Relaxed structures: I4/mmm BaO2(001) on I-42m NiSi3P4(100)

4 cells of BaO2(001) on 1 of NiSi3P4(100), with [110] along [010]; the film is strained by −3.6% and −3.8% in the plane and +1.9% along its normal. The learned potential PET-MAD placed the film on the substrate, for up to three pairs of terminations. DFT then relaxed up to 6 Å on each side of the interface, with the rest of the substrate held and the rest of the film rigid, and the same atoms of each slab alone.

The interface (24 Ba, 9 Ni, 48 O, 36 P and 27 Si atoms), relaxed in r2SCAN+rVV10:
144
Lattice="5.1548 0 0 0 10.3379 0 0 0 57.6" pbc="T T F"
P 1.704 4.576 6.527
P 3.296 6.228 6.591
Si 2.792 2.784 7.583
Si 5.099 5.339 7.859
Si 2.261 7.88 7.929
Ni 0.871 9.695 8.259
P 1.3 1.422 8.818
P 4.037 9.041 8.918
P 3.863 3.975 9.192
P 1.308 6.384 9.34
Si 2.551 10.32 10.106
Si 5.148 2.533 10.317
Si 0.029 7.822 10.426
Ni 2.603 5.135 10.506
P 3.869 1.187 11.632
P 1.305 3.881 11.616
P 3.838 6.439 11.636
P 1.314 9.171 11.684
Ni 0 0 12.924
Si 2.577 2.584 12.924
Si 0 5.169 12.924
Si 2.577 7.753 12.924
P 1.245 1.228 14.169
P 3.91 9.11 14.169
P 3.823 3.942 14.256
P 1.332 6.396 14.256
Si 2.577 0 15.501
Si 0 2.584 15.501
Ni 2.577 5.169 15.501
Si 0 7.753 15.501
P 1.332 3.942 16.747
P 3.823 6.396 16.747
P 3.91 1.228 16.834
P 1.245 9.11 16.834
Ni 0 0 18.079
Si 2.577 2.584 18.079
Si 0 5.169 18.079
Si 2.577 7.753 18.079
P 1.245 1.228 19.324
P 3.91 9.11 19.324
P 3.823 3.942 19.411
P 1.332 6.396 19.411
Si 2.577 0 20.656
Si 0 2.584 20.656
Ni 2.577 5.169 20.656
Si 0 7.753 20.656
P 1.332 3.942 21.901
P 3.823 6.396 21.901
P 3.91 1.228 21.988
P 1.245 9.11 21.988
Ni 0 0 23.234
Si 2.577 2.584 23.234
Si 0 5.169 23.234
Si 2.577 7.753 23.234
P 1.271 1.191 24.513
P 1.336 6.412 24.546
P 3.862 9.163 24.494
P 3.828 3.897 24.564
Si 0.037 7.832 25.742
Si 5.134 2.524 25.821
Ni 2.59 5.167 25.76
Si 2.58 0.011 25.984
P 3.877 6.459 26.889
P 1.313 3.904 26.964
P 3.848 1.342 27.316
P 1.217 9.045 27.251
Ni 4.521 9.774 28.085
Si 0.106 5.307 28.223
Si 3.064 8.062 28.311
Si 2.323 2.598 28.553
P 3.472 4.46 29.449
P 1.924 6.249 29.412
O 3.77 4.269 30.924
O 1.553 6.452 30.873
O 3.009 9.925 32.223
O 0.483 2.221 32.255
Ba 3.045 2.321 32.947
Ba 0.429 9.93 33.017
Ba 0.41 4.873 33.066
Ba 2.965 7.315 33.134
O 0.382 7.418 33.647
O 0.472 2.198 33.724
O 2.97 4.8 33.739
O 3.007 10.011 33.694
O 2.997 2.185 35.707
O 0.408 4.784 35.715
O 2.984 7.416 35.716
O 0.413 9.992 35.707
Ba 0.417 2.223 36.446
Ba 2.986 4.798 36.373
Ba 0.406 7.386 36.368
Ba 2.99 9.973 36.457
O 2.989 2.219 37.184
O 0.411 4.803 37.184
O 2.989 7.388 37.184
O 0.411 9.972 37.184
O 0.412 2.22 39.164
O 2.989 4.804 39.164
O 0.412 7.388 39.164
O 2.989 9.973 39.164
Ba 2.989 2.22 39.911
Ba 0.412 4.805 39.911
Ba 2.989 7.39 39.911
Ba 0.412 9.974 39.911
O 0.411 2.219 40.657
O 2.989 4.803 40.657
O 0.411 7.388 40.657
O 2.989 9.972 40.657
O 2.989 2.22 42.637
O 0.412 4.804 42.637
O 2.989 7.388 42.637
O 0.412 9.973 42.637
Ba 0.412 2.22 43.384
Ba 2.989 4.805 43.384
Ba 0.412 7.39 43.384
Ba 2.989 9.974 43.384
O 2.989 2.219 44.13
O 0.411 4.803 44.13
O 2.989 7.388 44.13
O 0.411 9.972 44.13
O 0.412 2.22 46.109
O 2.989 4.804 46.109
O 0.412 7.388 46.109
O 2.989 9.973 46.109
Ba 2.988 2.217 46.844
Ba 0.411 4.802 46.844
Ba 2.988 7.386 46.844
Ba 0.411 9.971 46.844
O 0.41 2.22 47.591
O 2.987 4.804 47.591
O 0.41 7.389 47.591
O 2.987 9.973 47.591
O 2.987 2.212 49.556
O 0.41 4.797 49.556
O 2.987 7.381 49.556
O 0.41 9.966 49.556
Ba 0.411 2.21 50.293
Ba 2.988 4.795 50.293
Ba 0.411 7.379 50.293
Ba 2.988 9.964 50.293
O 2.988 2.21 51.05
O 0.41 4.794 51.05
O 2.988 7.379 51.05
O 0.41 9.963 51.05

The strained slab of I4/mmm BaO2(001) alone (24 Ba and 48 O atoms), relaxed in r2SCAN+rVV10:
72
Lattice="5.1548 0 0 0 10.3379 0 0 0 32" pbc="T T F"
O 0.401 2.198 6.586
O 2.978 4.782 6.586
O 0.401 7.367 6.585
O 2.978 9.952 6.585
Ba 2.979 2.198 7.356
Ba 0.401 4.783 7.355
Ba 2.979 7.367 7.354
Ba 0.401 9.952 7.354
O 0.401 2.199 8.079
O 2.978 4.783 8.078
O 0.401 7.368 8.077
O 2.978 9.951 8.078
O 2.979 2.203 10.056
O 0.401 4.787 10.056
O 2.979 7.371 10.056
O 0.401 9.956 10.056
Ba 0.402 2.202 10.796
Ba 2.979 4.787 10.796
Ba 0.402 7.371 10.796
Ba 2.979 9.955 10.796
O 2.979 2.203 11.539
O 0.402 4.787 11.539
O 2.979 7.372 11.539
O 0.402 9.956 11.539
O 0.402 2.204 13.518
O 2.98 4.788 13.518
O 0.402 7.373 13.518
O 2.98 9.957 13.518
Ba 2.98 2.205 14.265
Ba 0.402 4.789 14.265
Ba 2.98 7.374 14.265
Ba 0.402 9.958 14.265
O 0.402 2.203 15.011
O 2.979 4.787 15.011
O 0.402 7.372 15.011
O 2.979 9.956 15.011
O 2.98 2.204 16.991
O 0.402 4.788 16.991
O 2.98 7.373 16.991
O 0.402 9.957 16.991
Ba 0.402 2.205 17.738
Ba 2.98 4.789 17.738
Ba 0.402 7.374 17.738
Ba 2.98 9.958 17.738
O 2.979 2.203 18.484
O 0.402 4.787 18.484
O 2.979 7.372 18.484
O 0.402 9.956 18.484
O 0.402 2.204 20.463
O 2.98 4.788 20.463
O 0.402 7.373 20.463
O 2.98 9.957 20.463
Ba 2.979 2.201 21.198
Ba 0.401 4.786 21.198
Ba 2.979 7.37 21.198
Ba 0.401 9.955 21.198
O 0.4 2.204 21.945
O 2.978 4.788 21.945
O 0.4 7.373 21.945
O 2.978 9.957 21.945
O 2.978 2.196 23.91
O 0.4 4.781 23.91
O 2.978 7.365 23.91
O 0.4 9.95 23.91
Ba 0.401 2.195 24.647
Ba 2.979 4.779 24.647
Ba 0.401 7.363 24.647
Ba 2.979 9.948 24.647
O 2.978 2.194 25.404
O 0.401 4.778 25.404
O 2.978 7.363 25.404
O 0.401 9.947 25.404

The interface (24 Ba, 9 Ni, 48 O, 36 P and 27 Si atoms), relaxed in r2SCAN+rVV10:
144
Lattice="5.1548 0 0 0 10.3379 0 0 0 57.6" pbc="T T F"
P 4.309 2.112 6.799
P 0.665 3.817 6.777
Si 2.992 7.216 7.731
Si 2.526 2.878 7.956
Si 4.815 5.405 8.154
Ni 4.633 0.559 8.292
P 1.307 1.265 9.094
P 3.951 8.951 9.069
P 1.39 6.361 9.281
P 3.64 4.067 9.555
Si 5.049 2.52 10.43
Si 2.655 10.29 10.387
Si 0.144 7.797 10.485
Ni 2.431 5.259 10.845
P 3.894 1.187 11.835
P 1.215 3.823 11.804
P 3.898 6.489 11.783
P 1.304 9.158 11.847
Ni 0 0 13.094
Si 2.577 2.584 13.094
Si 0 5.169 13.094
Si 2.577 7.753 13.094
P 1.245 1.228 14.339
P 3.91 9.11 14.339
P 3.823 3.942 14.426
P 1.332 6.396 14.426
Si 2.577 0 15.671
Si 0 2.584 15.671
Ni 2.577 5.169 15.671
Si 0 7.753 15.671
P 1.332 3.942 16.916
P 3.823 6.396 16.916
P 3.91 1.228 17.003
P 1.245 9.11 17.003
Ni 0 0 18.249
Si 2.577 2.584 18.249
Si 0 5.169 18.249
Si 2.577 7.753 18.249
P 1.245 1.228 19.494
P 3.91 9.11 19.494
P 3.823 3.942 19.581
P 1.332 6.396 19.581
Si 2.577 0 20.826
Si 0 2.584 20.826
Ni 2.577 5.169 20.826
Si 0 7.753 20.826
P 1.332 3.942 22.071
P 3.823 6.396 22.071
P 3.91 1.228 22.158
P 1.245 9.11 22.158
Ni 0 0 23.404
Si 2.577 2.584 23.404
Si 0 5.169 23.404
Si 2.577 7.753 23.404
P 1.212 1.247 24.633
P 3.824 3.947 24.747
P 1.34 6.422 24.728
P 3.921 9.082 24.674
Si 2.489 10.281 25.944
Si 0.003 2.609 26.013
Ni 2.661 5.277 25.969
Si 0.019 7.717 26.067
P 1.315 4.081 27.137
P 3.747 1.215 27.274
P 3.829 6.458 27.375
P 1.313 9.049 27.414
Ni 4.881 10.183 28.431
Si 2.355 2.592 28.475
Si 3.364 8.477 28.456
Si 0.101 5.179 28.738
P 0.511 1.629 29.48
P 4.176 3.351 29.671
O 3.593 6.162 31.94
O 1.019 8.785 31.938
O 3.592 1.046 32.019
O 1.024 3.586 32.02
Ba 1.017 6.189 32.65
Ba 3.597 8.779 32.651
Ba 1.013 1.004 32.8
Ba 3.6 3.602 32.852
O 3.595 6.227 33.43
O 1.021 8.741 33.43
O 3.584 0.982 33.505
O 1.034 3.622 33.501
O 1.016 1.03 35.466
O 3.596 3.605 35.47
O 1.017 6.184 35.457
O 3.595 8.782 35.457
Ba 3.594 1.015 36.213
Ba 1.018 3.613 36.222
Ba 3.595 6.201 36.182
Ba 1.018 8.77 36.179
O 1.017 1.023 36.946
O 3.595 3.607 36.946
O 1.017 6.192 36.946
O 3.595 8.776 36.946
O 3.595 1.024 38.925
O 1.018 3.608 38.925
O 3.595 6.192 38.925
O 1.018 8.777 38.925
Ba 1.018 1.025 39.672
Ba 3.595 3.609 39.672
Ba 1.018 6.194 39.672
Ba 3.595 8.778 39.672
O 3.595 1.023 40.418
O 1.017 3.607 40.418
O 3.595 6.192 40.418
O 1.017 8.776 40.418
O 1.018 1.024 42.398
O 3.595 3.608 42.398
O 1.018 6.192 42.398
O 3.595 8.777 42.398
Ba 3.595 1.025 43.145
Ba 1.018 3.609 43.145
Ba 3.595 6.194 43.145
Ba 1.018 8.778 43.145
O 1.017 1.023 43.891
O 3.595 3.607 43.891
O 1.017 6.192 43.891
O 3.595 8.776 43.891
O 3.595 1.024 45.87
O 1.018 3.608 45.87
O 3.595 6.192 45.87
O 1.018 8.777 45.87
Ba 1.017 1.021 46.605
Ba 3.594 3.606 46.605
Ba 1.017 6.19 46.605
Ba 3.594 8.775 46.605
O 3.593 1.024 47.352
O 1.016 3.608 47.352
O 3.593 6.193 47.352
O 1.016 8.777 47.352
O 1.016 1.016 49.317
O 3.593 3.601 49.317
O 1.016 6.185 49.317
O 3.593 8.77 49.317
Ba 3.594 1.014 50.054
Ba 1.017 3.599 50.054
Ba 3.594 6.183 50.054
Ba 1.017 8.768 50.054
O 1.016 1.014 50.811
O 3.594 3.598 50.811
O 1.016 6.183 50.811
O 3.594 8.767 50.811
